Relaxed crystal structures

Li2IrSb (F-43m), relaxed in r2SCAN+rVV10:
{"group": "F-43m", "cell": {"a": 6.197}, "sites": [["Sb", "4a", 0, 0, 0], ["Ir", "4c", 0.25, 0.25, 0.25], ["Li", "4b", 0.5, 0.5, 0.5], ["Li", "4d", 0.75, 0.75, 0.75]]}

Mg2IrAuSb2 (P-4m2), relaxed in r2SCAN+rVV10:
{"group": "P-4m2", "cell": {"a": 4.446, "c": 6.396}, "sites": [["Ir", "1a", 0, 0, 0], ["Au", "1c", 0.5, 0.5, 0.5], ["Sb", "2g", 0, 0.5, 0.2271], ["Mg", "2g", 0, 0.5, 0.7511]]}

LiMgPtAuSb2 (Pmm2), relaxed in r2SCAN+rVV10:
{"group": "Pmm2", "cell": {"a": 4.472, "b": 4.41, "c": 6.31}, "sites": [["Pt", "1a", 0, 0, 0], ["Au", "1d", 0.5, 0.5, 0.4996], ["Sb", "1b", 0, 0.5, 0.2409], ["Sb", "1c", 0.5, 0, 0.7725], ["Mg", "1b", 0, 0.5, 0.7508], ["Li", "1c", 0.5, 0, 0.249]]}

LiMgPdAgSb2 (Pmm2), relaxed in r2SCAN+rVV10:
{"group": "Pmm2", "cell": {"a": 4.494, "b": 4.404, "c": 6.342}, "sites": [["Pd", "1a", 0, 0, 0], ["Ag", "1d", 0.5, 0.5, 0.4957], ["Sb", "1b", 0, 0.5, 0.2418], ["Sb", "1c", 0.5, 0, 0.7699], ["Mg", "1b", 0, 0.5, 0.7543], ["Li", "1c", 0.5, 0, 0.2398]]}

NaMgPdAgSb2 (Pmm2), relaxed in r2SCAN+rVV10:
{"group": "Pmm2", "cell": {"a": 4.551, "b": 4.527, "c": 6.452}, "sites": [["Pd", "1a", 0, 0, 0], ["Ag", "1d", 0.5, 0.5, 0.5185], ["Sb", "1b", 0, 0.5, 0.2499], ["Sb", "1c", 0.5, 0, 0.7786], ["Mg", "1b", 0, 0.5, 0.7698], ["Na", "1c", 0.5, 0, 0.2639]]}

Mg2PdAgSnSb (Pmm2), relaxed in r2SCAN+rVV10:
{"group": "Pmm2", "cell": {"a": 4.503, "b": 4.444, "c": 6.457}, "sites": [["Pd", "1a", 0, 0, 0], ["Ag", "1d", 0.5, 0.5, 0.4982], ["Sn", "1b", 0, 0.5, 0.2421], ["Sb", "1c", 0.5, 0, 0.7625], ["Mg", "1b", 0, 0.5, 0.7576], ["Mg", "1c", 0.5, 0, 0.2359]]}

NaMgPdAgSb2 (R3m), relaxed in r2SCAN+rVV10:
{"group": "R3m", "cell": {"a": 4.522, "c": 22.58}, "sites": [["Sb", "3a", 0, 0, 0], ["Pd", "3a", 0, 0, 0.1171], ["Na", "3a", 0, 0, 0.242], ["Sb", "3a", 0, 0, 0.4918], ["Ag", "3a", 0, 0, 0.6234], ["Mg", "3a", 0, 0, 0.7488]]}

LiCaPdAgSb2 (R3m), relaxed in r2SCAN+rVV10:
{"group": "R3m", "cell": {"a": 4.546, "c": 22.892}, "sites": [["Sb", "3a", 0, 0, 0], ["Pd", "3a", 0, 0, 0.1357], ["Li", "3a", 0, 0, 0.2527], ["Sb", "3a", 0, 0, 0.5027], ["Ag", "3a", 0, 0, 0.6219], ["Ca", "3a", 0, 0, 0.7507]]}

LiCaPdAgSb2 (R3m), relaxed in PBEsol:
{"group": "R3m", "cell": {"a": 4.531, "c": 22.715}, "sites": [["Sb", "3a", 0, 0, 0], ["Pd", "3a", 0, 0, 0.1343], ["Li", "3a", 0, 0, 0.2521], ["Sb", "3a", 0, 0, 0.5024], ["Ag", "3a", 0, 0, 0.622], ["Ca", "3a", 0, 0, 0.7507]]}

NaMgPdAgBiSb (R3m), relaxed in r2SCAN+rVV10:
{"group": "R3m", "cell": {"a": 4.568, "c": 22.93}, "sites": [["Bi", "3a", 0, 0, 0], ["Pd", "3a", 0, 0, 0.1188], ["Na", "3a", 0, 0, 0.2402], ["Sb", "3a", 0, 0, 0.4911], ["Ag", "3a", 0, 0, 0.62], ["Mg", "3a", 0, 0, 0.7516]]}

Mg2PdAgGeSb (Pmm2), relaxed in r2SCAN+rVV10:
{"group": "Pmm2", "cell": {"a": 4.396, "b": 4.367, "c": 6.341}, "sites": [["Pd", "1a", 0, 0, 0], ["Ag", "1d", 0.5, 0.5, 0.4724], ["Ge", "1b", 0, 0.5, 0.2203], ["Sb", "1c", 0.5, 0, 0.7468], ["Mg", "1b", 0, 0.5, 0.747], ["Mg", "1c", 0.5, 0, 0.2272]]}

Mg2PdAgGeSb (R3m), relaxed in r2SCAN+rVV10:
{"group": "R3m", "cell": {"a": 4.408, "c": 21.653}, "sites": [["Ge", "3a", 0, 0, 0], ["Pd", "3a", 0, 0, 0.1188], ["Mg", "3a", 0, 0, 0.2464], ["Sb", "3a", 0, 0, 0.4939], ["Ag", "3a", 0, 0, 0.6237], ["Mg", "3a", 0, 0, 0.7459]]}

Mg2PdAgGeSb (P21/m), relaxed in r2SCAN+rVV10:
{"group": "P2_1/m", "cell": {"a": 6.995, "b": 4.293, "c": 7.831, "beta": 80.39}, "sites": [["Pd", "2e", 0.1822, 0.25, 0.0638], ["Ge", "2e", 0.7808, 0.25, 0.1011], ["Ag", "2e", 0.6235, 0.25, 0.4263], ["Sb", "2e", 0.2273, 0.25, 0.397], ["Mg", "2e", 0.0259, 0.25, 0.7509], ["Mg", "2e", 0.5375, 0.25, 0.8318]]}

Mg2PdAgGeSb (I212121), relaxed in r2SCAN+rVV10:
{"group": "I2_12_12_1", "cell": {"a": 6.287, "b": 6.217, "c": 12.42}, "sites": [["Pd", "4c", 0, 0.25, 0.1299], ["Ag", "4c", 0, 0.25, 0.6346], ["Ge", "4a", 0.2318, 0, 0.25], ["Sb", "4b", 0.25, 0.4938, 0], ["Mg", "4a", 0.7631, 0, 0.25], ["Mg", "4b", 0.25, 0.0052, 0]]}
